Relaxed structures from a DFT study of In on Al's site near the interface of amorphous Al2O3 on amorphous InGaZn4O7

They can include metastable forms and reference structures, such as a clean host or a free molecule. Learned potentials proposed many of the starting structures, and made any amorphous part.

A periodic cell (Al103Ga22In23O310Zn88), relaxed in HSE06:
546
Lattice="11 11 0 -11 11 0 0 0 25.5228" pbc="T T T"
Zn 3.566 4.4 0.027
Al -7.391 12.354 0.036
Al 3.617 12.351 0.021
Zn 3.571 15.401 0.048
Zn 0.549 1.349 0.173
O -2.446 7.761 0.17
Zn 0.555 12.352 0.181
O -5.484 14.902 0.159
O 5.519 14.887 0.167
O -2.444 18.76 0.161
Al -0.314 4.593 0.326
Al -0.328 15.604 0.345
Zn 2.231 6.98 0.36
Zn -0.489 7.904 0.427
Zn -5.914 8.637 0.371
Zn 5.082 8.637 0.364
Zn 2.233 17.978 0.36
Zn -0.49 18.919 0.425
Ga -4.364 11.499 0.498
Ga 6.644 11.497 0.498
O -4.01 9.73 0.572
O 7.005 9.73 0.565
In -3.429 5.826 0.662
In -3.441 16.827 0.658
O -7.803 8.845 0.769
O 3.193 8.845 0.764
O 2.995 5.616 1.416
O -4.989 7.202 1.419
O 6.005 7.205 1.41
Zn -2.379 13.286 1.422
Zn 8.619 13.298 1.407
O 2.995 16.622 1.427
O -7.042 12.868 1.692
O 3.96 12.854 1.684
O -0.566 1.557 1.819
O -0.561 12.556 1.829
O -3.226 3.984 2.055
O -0.13 4.479 2.109
O 0.871 7.599 2.091
In -3.252 8.454 2.106
In 7.747 8.45 2.099
O -4.135 12.359 2.104
O 6.875 12.364 2.1
O -3.226 14.972 2.059
O -0.141 15.492 2.129
O 0.871 18.608 2.095
In -5.278 14.197 2.257
In 5.721 14.194 2.26
Zn 4.46 6.523 2.371
Zn 4.464 17.525 2.38
O -2.338 6.59 2.549
O -2.359 17.582 2.54
Zn 1.367 5.699 2.567
Zn -8.626 8.901 2.611
Zn 2.364 8.905 2.608
Zn 1.365 16.709 2.575
Zn -0.263 10.895 2.801
Zn 10.72 10.897 2.782
O -1.461 9.365 2.937
O -1.457 20.356 2.932
O -9.316 10.685 3.042
O 1.691 10.69 3.022
Ga -7.939 11.964 3.048
Ga 3.062 11.961 3.046
Zn 0.34 2.793 3.147
Zn 0.341 13.795 3.154
O 4.878 4.876 3.299
O 4.874 15.874 3.304
Zn -0.511 7.697 3.533
Zn -0.5 18.703 3.543
In -2.054 4.824 3.631
O -7.2 7.916 3.623
O 3.799 7.918 3.609
O -4.041 9.578 3.631
O 6.964 9.582 3.624
In -2.053 15.824 3.628
O 2.182 2.448 3.794
O -6.597 11.014 3.844
O 4.412 11.017 3.84
O 2.187 13.454 3.79
Zn -4.692 11.641 3.853
Zn 6.318 11.644 3.85
O 1.969 5.457 4.438
Zn -5.703 8.934 4.444
Zn 5.291 8.945 4.427
O -5.459 13.543 4.359
O 5.553 13.543 4.356
O 1.965 16.466 4.446
In 3.452 3.854 4.631
Ga -2.357 10.006 4.583
Ga 8.647 10.003 4.58
In 3.444 14.861 4.637
O -0.783 3.393 4.679
O -0.783 14.392 4.69
Zn -5.239 5.714 4.831
O -0.723 11.155 4.784
O 10.281 11.153 4.773
Zn -5.229 16.712 4.822
O 0.922 8.372 4.856
O 0.932 19.378 4.87
O -1.029 6.294 5.017
O -1.029 17.301 5.009
Zn 2.61 7.313 5.062
Zn 2.617 18.313 5.084
Zn -9.968 10.327 5.17
O -3.413 5.017 5.273
Zn 0.994 10.309 5.254
O -3.325 11.421 5.348
O 7.682 11.417 5.347
O -3.408 16.01 5.277
O 6.359 7.364 5.546
O -4.652 7.362 5.563
In 0.399 4.821 5.728
Zn -6.734 11.465 5.732
Zn 4.271 11.47 5.725
In 0.393 15.831 5.735
O -2.071 8.616 5.756
O -2.064 19.62 5.76
Ga -2.875 6.857 5.899
Zn 9.428 12.535 5.927
Zn -1.57 12.55 5.923
Ga -2.867 17.857 5.896
O -6.345 15.638 6.077
O 4.648 15.639 6.084
O -5.9 9.739 6.2
O 5.103 9.74 6.19
O -8.587 11.211 6.208
O 2.42 11.229 6.207
In -4.545 14.215 6.178
In 6.457 14.22 6.176
In -0.261 7.917 6.588
In -0.253 18.938 6.597
O 1.819 3.574 6.667
O 1.819 14.592 6.674
O 3.257 7.731 6.828
Zn -4.356 10.803 6.911
Zn 6.645 10.802 6.905
O 3.257 18.724 6.854
Zn 1.526 1.652 7.033
O -5.619 12.454 7.023
O 5.388 12.457 7.017
Zn 1.536 12.669 7.035
O -2.804 13.45 7.139
O 8.2 13.456 7.131
Zn -5.669 8.133 7.24
Zn 5.334 8.125 7.213
O 0.575 6.15 7.409
O 0.735 9.482 7.442
Zn 2.781 9.584 7.444
O 0.569 17.16 7.418
Zn -8.231 9.582 7.459
O 0.749 20.45 7.513
O -0.291 1.459 7.595
O -0.285 12.476 7.589
O -2.244 6.913 7.718
O -2.25 17.91 7.718
Zn 4.708 5.116 7.96
Zn 4.7 16.123 7.971
Zn 2.347 6.772 8.209
O -4.727 15.04 8.189
O 6.267 15.042 8.184
Zn 2.331 17.791 8.244
O 6.788 9.657 8.449
Zn -1.285 2.853 8.54
Ga 1.988 3.824 8.521
O -5.377 6.759 8.546
O 5.623 6.758 8.523
O -4.217 9.651 8.454
Zn -1.286 13.856 8.545
Ga 1.988 14.842 8.53
Zn 0.047 10.832 8.632
Zn -6.749 12.17 8.583
Zn 4.25 12.189 8.573
Zn 0.053 21.826 8.656
Zn -3.675 5.623 8.837
Zn -3.992 13.36 8.797
Zn 7.006 13.362 8.789
Zn -3.668 16.627 8.827
O -7.147 10.288 8.928
O 3.856 10.306 8.907
O -8.426 13.111 8.896
O 2.576 13.129 8.898
Zn -0.731 5.709 8.954
Zn -0.732 16.718 8.962
O 3.137 5.114 9.094
In -2.657 8.508 9.133
In 8.346 8.516 9.13
O 3.134 16.127 9.118
O -2.196 4.463 9.334
O -2.192 15.463 9.343
O 0.414 4.001 9.413
O 0.416 15.012 9.428
O -1.477 10.118 9.695
O 9.523 10.12 9.708
O 2.381 7.758 9.807
O -5.292 12.389 9.932
O 5.696 12.412 9.93
O 2.385 18.727 9.875
Zn -5.276 10.233 10.102
Zn 5.727 10.251 10.086
O -2.424 13.032 10.075
O 8.57 13.035 10.062
O 1.192 10.973 10.232
O -0.51 7.106 10.269
O -9.804 10.957 10.261
O -0.524 18.113 10.282
O -3.431 7.087 10.418
Zn -5.442 7.271 10.413
Zn 5.555 7.283 10.384
O -3.437 18.091 10.405
In -8.13 9.603 10.699
In 2.874 9.617 10.669
Ga -2.418 11.362 10.826
Ga 8.582 11.373 10.826
Ga 1.144 7.244 11.03
In -8.836 12.682 10.985
In 2.157 12.694 10.979
Ga -2.567 3.665 11.1
Ga -2.557 14.666 11.107
Ga 1.112 18.256 11.078
Zn 3.528 5.084 11.194
O 4.786 8.847 11.226
Zn 3.492 16.111 11.236
O -6.213 8.837 11.257
Zn 0.437 4.396 11.38
Zn -0.18 9.977 11.375
O -3.803 10.379 11.388
O 7.191 10.392 11.376
Ga -5.572 13.451 11.394
Ga 5.419 13.482 11.388
O -4.374 14.875 11.366
O 6.618 14.906 11.356
Zn 0.423 15.396 11.393
Zn -0.193 20.972 11.408
O -7.268 14.164 11.487
O 3.717 14.187 11.506
Zn -1.974 6.941 11.726
Zn -1.999 17.952 11.73
O -1.384 4.913 11.833
O -7.499 11.304 11.827
O 3.486 11.312 11.815
O 4.98 6.144 11.929
O -1.388 15.92 11.85
O 1.788 5.748 11.985
O -6.027 6.139 11.96
O 1.234 8.807 11.997
O 1.727 16.763 12.062
O 1.214 19.806 12.055
O 0.754 2.654 12.159
O -1.183 11.412 12.166
O 9.814 11.429 12.166
O 0.743 13.653 12.162
O -1.579 8.63 12.663
O -1.584 19.646 12.661
Zn -4.497 5.302 12.8
Zn -4.51 16.296 12.776
O -2.551 2.603 12.855
O -2.522 13.611 12.884
Zn -6.249 7.841 12.997
Zn 4.773 7.859 12.965
Zn -3.226 9.573 13.044
Zn 7.763 9.589 13.03
Ga -0.801 1.978 13.128
O -5.36 12.626 13.139
O 5.633 12.633 13.12
Ga -0.791 12.957 13.127
Al -6.868 11.516 13.429
Al 4.131 11.536 13.41
Zn 0.08 8.532 13.621
O -2.981 17.232 13.616
O -2.963 6.227 13.661
Zn 0.032 19.567 13.699
Zn -1.302 5.24 13.782
Zn -1.318 16.266 13.801
O 3.049 7.546 13.857
O 3.026 18.522 13.897
Al 2.074 6.061 13.988
O 0.287 6.582 14.047
Al 2.015 17.067 14.044
O 6.359 8.322 14.126
Ga -3.873 13.43 14.104
Ga 7.117 13.416 14.098
Zn -6.674 14.232 14.076
Zn 4.306 14.256 14.066
Zn 1.579 2.666 14.16
O 2.748 4.407 14.219
O -4.641 8.289 14.156
Zn 1.572 13.678 14.173
O 0.235 17.654 14.239
O -6.758 9.965 14.349
O 4.247 9.993 14.335
O -7.8 12.639 14.298
O 3.2 12.658 14.283
O -4.799 15.069 14.338
O 6.182 15.06 14.345
O 2.729 15.43 14.252
O 0.216 1.208 14.407
O -0.517 3.633 14.368
O 0.226 12.215 14.409
O -0.469 14.706 14.41
O -3.794 10.62 14.624
O 7.221 10.638 14.613
O 1.23 9.579 14.822
Al 2.876 8.924 14.932
O 1.248 20.6 14.861
Al -3.401 7.295 15.024
Al -8.133 8.904 14.964
Al -3.399 18.316 14.975
Al -5.204 9.735 15.275
Al 5.804 9.765 15.268
Al -10.614 10.984 15.565
Al 0.377 10.969 15.554
O 7.791 12.892 15.745
O -3.231 12.907 15.77
O -1.917 18.816 15.841
O -1.948 7.88 15.947
O 4.397 5.679 16.015
O 1.987 6.051 15.955
O 9.723 10.418 15.969
O -1.307 10.49 15.975
Al -2.904 11.212 15.987
Al 8.148 11.195 15.968
O 4.365 16.692 16.033
O 1.828 17.014 16.006
Al -0.351 3.635 16.093
Al 2.988 4.424 16.135
Al -0.251 14.767 16.128
Al 5.875 15.725 16.076
Al -5.077 15.775 16.054
Al 0.182 17.709 16.065
In 0.1 6.785 16.152
O -6.418 14.229 16.151
O 4.566 14.236 16.162
Al 2.96 15.436 16.158
O -4.131 17.375 16.249
O 1.441 3.278 16.253
O -4.093 6.305 16.298
O 1.486 14.255 16.273
O -1.125 5.223 16.51
O -7.811 8.404 16.612
O 3.202 8.472 16.591
O -5.676 11.148 16.57
O 5.319 11.159 16.572
O -0.905 16.413 16.59
O -4.633 8.879 16.728
O 6.425 8.931 16.716
O -3.709 4.057 17.044
O 0.96 11.511 17.039
O -3.608 15.155 16.989
Al -1.261 19.964 16.977
Al -1.31 9.102 17.056
O -10.066 11.538 17.056
Al -6.17 12.777 17.113
Al 4.809 12.776 17.118
O 0.332 19.185 17.091
O 0.333 8.499 17.235
O -1.181 2.712 17.277
O -1.156 13.851 17.258
Al 3.478 6.504 17.362
Al 3.502 17.491 17.417
Al 1.6 2.019 17.53
Al -2.623 5.342 17.519
Al 1.606 12.99 17.539
Al -3.05 13.542 17.54
Al -2.483 16.399 17.526
Al 7.902 13.436 17.576
O -3.277 11.03 17.735
O 7.744 11.111 17.726
Al 6.413 7.483 17.804
Al 1.921 19.647 17.849
O 3.057 4.734 17.919
Al -4.594 7.471 17.854
Al 1.984 8.759 17.864
O -7.728 12.549 17.942
O 3.067 15.726 17.942
Al -4.928 10.253 17.995
Al 6.09 10.281 17.996
O 3.274 12.553 17.972
O -4.85 13.342 18.209
O 6.11 13.285 18.248
O 4.992 6.601 18.422
O -5.995 6.57 18.459
O -3.26 6.593 18.625
O 2.38 7.226 18.592
O -3.238 17.615 18.583
O 2.412 18.19 18.639
O -1.545 20.449 18.668
O -1.601 9.471 18.753
O -8.785 10.036 18.848
O 1.07 2.958 18.923
O 2.264 10.089 18.92
O 1.076 13.939 18.928
Al -0.844 3.073 19.111
O -1.857 4.579 19.067
O -5.029 8.836 19.103
O 5.985 8.845 19.077
O -2.24 12.926 19.116
Al -0.818 14.09 19.112
O -1.843 15.594 19.083
Al -7.688 11.354 19.249
O 8.727 12.926 19.192
O -5.928 11.144 19.332
Al -2.089 11.174 19.29
Al 8.939 11.164 19.269
Al 3.343 11.413 19.325
O 5.089 11.137 19.367
Al 2.495 4.197 19.472
Al 2.496 15.178 19.489
Al -5.282 14.112 19.719
Al 5.716 14.089 19.746
O -4.569 15.707 20.041
O -4.569 4.68 20.071
O 1.131 5.311 20.061
Al -5.814 5.929 20.096
Al 5.176 5.955 20.056
Al -0.989 8.531 20.098
O -7.077 14.119 20.099
O 3.913 14.092 20.128
O 1.134 16.288 20.082
Al -2.828 16.636 20.146
O 0.719 19.419 20.141
Al -1.007 19.518 20.059
Al -2.801 5.626 20.155
O 0.735 8.451 20.194
Al 2.025 6.98 20.319
O -0.336 11.278 20.285
O 10.665 11.264 20.259
Al 2.023 17.955 20.343
Al -9.826 10.149 20.425
O -1.645 7.007 20.475
Al 1.183 10.183 20.461
O -1.673 18.009 20.463
O 3.561 5.593 20.621
Al -5.972 8.647 20.588
Al 5.038 8.663 20.563
O -3.273 10.835 20.588
O 7.746 10.794 20.567
O 3.565 16.577 20.652
O -8.569 11.433 20.787
O 2.428 11.48 20.847
O -0.475 3.045 20.947
Al -4.925 11.363 20.875
Al 6.107 11.353 20.901
O -7.7 8.338 20.986
O 3.314 8.336 20.97
O -0.48 14.042 20.952
O -5.12 13.086 21.149
O -5.159 7.163 21.203
O 5.848 7.171 21.176
O 5.875 13.073 21.181
Al 0.569 4.376 21.414
Al 0.568 15.363 21.438
O -1.476 20.196 21.645
Al -0.262 1.442 21.666
O -1.495 9.205 21.67
O -5.719 9.996 21.669
O 5.285 9.989 21.675
Al -0.266 12.445 21.692
Al -6.77 13.648 21.843
Al 4.228 13.638 21.876
O 2.185 3.767 22.035
O -2.63 5.556 22.021
O -2.63 16.555 22.017
O 1.832 6.644 22.128
O 2.183 14.765 22.065
O 1.825 17.642 22.144
Al -1.978 7.304 22.194
Al -2.612 10.502 22.248
Al 8.405 10.486 22.231
Al -1.976 18.304 22.184
O -10.058 10.082 22.356
O 0.927 10.114 22.394
Al 3.277 5.346 22.494
O -1.78 12.141 22.539
O 9.23 12.131 22.522
Al 3.276 16.341 22.518
Al -8.661 11.329 22.577
Al 2.327 11.349 22.635
Al 2.978 8.069 22.738
Al -8.032 8.072 22.753
O -7.055 12.16 22.768
O 3.943 12.162 22.823
O -6.298 15.091 22.814
O 4.702 15.088 22.835
O 1.059 1.626 22.93
O -0.216 4.826 22.954
O -3.374 7.935 23.014
O 7.627 7.947 22.994
O -4.18 11.338 23.009
O 6.832 11.328 22.985
O 1.039 12.648 22.969
O -0.22 15.82 22.972
Al -5.034 7.22 23.089
Al 5.972 7.224 23.068
O -6.798 6.833 23.172
O 4.211 6.83 23.151
Al -2.045 4.592 23.337
O -0.57 7.502 23.275
Al -2.055 15.598 23.343
O -0.571 18.498 23.27
Al -0.402 9.319 23.383
Al -5.944 10.573 23.391
Al 5.055 10.56 23.394
O -3.453 14.393 23.4
O 7.556 14.388 23.398
Al -0.388 20.313 23.365
O 3.252 9.841 23.48
O -7.754 9.855 23.486
Al 7.893 12.666 23.54
Al 0.818 6.366 23.644
Al -3.117 12.675 23.555
Al 0.81 17.364 23.657
Al 1.64 3.279 23.763
Al 1.628 14.292 23.793
O 8.959 9.948 23.892
O -2.053 9.957 23.91
Al -4.967 15.231 23.993
Al 6.041 15.221 24.003
O 2.273 5.097 24.075
O -5.254 8.871 24.088
O 5.752 8.867 24.086
O 2.268 16.108 24.098
O -4.469 5.882 24.216
O 1.934 7.869 24.207
O -4.465 16.889 24.2
O 1.926 18.878 24.217
Al 7.693 8.889 24.546
Al -3.312 8.89 24.556
O -7.998 13.742 24.762
O 2.996 13.755 24.783
Al -8.887 9.579 25.001
Al 2.11 9.567 24.99
O 0.382 3.173 25.083
O -1.926 4.752 25.117
O 0.291 9.532 25.09
O -5.964 11.416 25.083
O 5.046 11.404 25.086
O 0.381 14.185 25.118
O -1.934 15.756 25.122
O 0.291 20.548 25.076
O -2.997 12.483 25.275
O 8.009 12.477 25.262
O 0.343 6.158 25.413
O 2.168 11.328 25.449
O 0.334 17.167 25.425
O -8.833 11.326 25.504
